Relaxed structures from a DFT study of the gas-phase ligand exchange Mo(CH2CHCH2)Cp(CO)2 + BH3 → MoHCp(CO)2 + BH2CH2CHCH2

They can include metastable forms and fragments. Learned potentials proposed many of the starting structures.

The products' complex (1 B, 10 C, 13 H, 1 Mo and 2 O atoms, singlet), relaxed in ωB97X-D3(BJ):
27
pbc="F F F"
Mo -0.241 -0.764 -0.678
C 1.903 1.643 3.197
H 2.465 0.704 3.132
H 1.671 2.018 4.199
C 1.526 2.303 2.098
H 0.959 3.237 2.213
C 1.751 1.839 0.685
H 2.515 1.045 0.664
H 2.127 2.682 0.077
C -2.274 -1.795 -0.333
H -2.492 -2.358 0.574
C -1.689 -2.316 -1.528
H -1.391 -3.349 -1.7
C -1.609 -1.246 -2.472
H -1.23 -1.315 -3.491
C -2.175 -0.083 -1.868
H -2.247 0.904 -2.324
C -2.583 -0.42 -0.557
H -3.021 0.264 0.169
C 1.395 -1.333 -1.621
O 2.336 -1.687 -2.177
C 0.688 -1.9 0.639
O 1.218 -2.58 1.397
B 0.368 1.334 0.066
H -0.526 2.145 0
H -0.03 0.26 0.779
H 0.585 0.769 -1.137

An intermediate (1 B, 10 C, 13 H, 1 Mo and 2 O atoms, singlet), relaxed in ωB97X-D3(BJ):
27
pbc="F F F"
Mo -0.351 -0.53 -0.227
C -1.586 1.412 -0.72
H -1.257 1.742 -1.707
H -2.666 1.3 -0.6
C -0.775 1.635 0.397
H -1.268 1.615 1.378
C 0.576 2.298 0.248
H 1.166 2.141 1.165
H 0.452 3.391 0.143
C 0.804 -0.618 1.829
H 0.857 0.214 2.527
C 1.724 -0.892 0.789
H 2.587 -0.281 0.532
C 1.297 -2.066 0.093
H 1.82 -2.541 -0.735
C 0.1 -2.527 0.718
H -0.449 -3.433 0.465
C -0.21 -1.616 1.784
H -1.046 -1.701 2.477
C -2.29 -1.005 0.009
O -3.387 -1.311 0.118
C -0.693 -1.172 -2.078
O -0.85 -1.606 -3.125
B 1.282 1.643 -1.056
H 2.468 1.402 -0.995
H 0.762 0.403 -1.301
H 0.931 2.102 -2.125
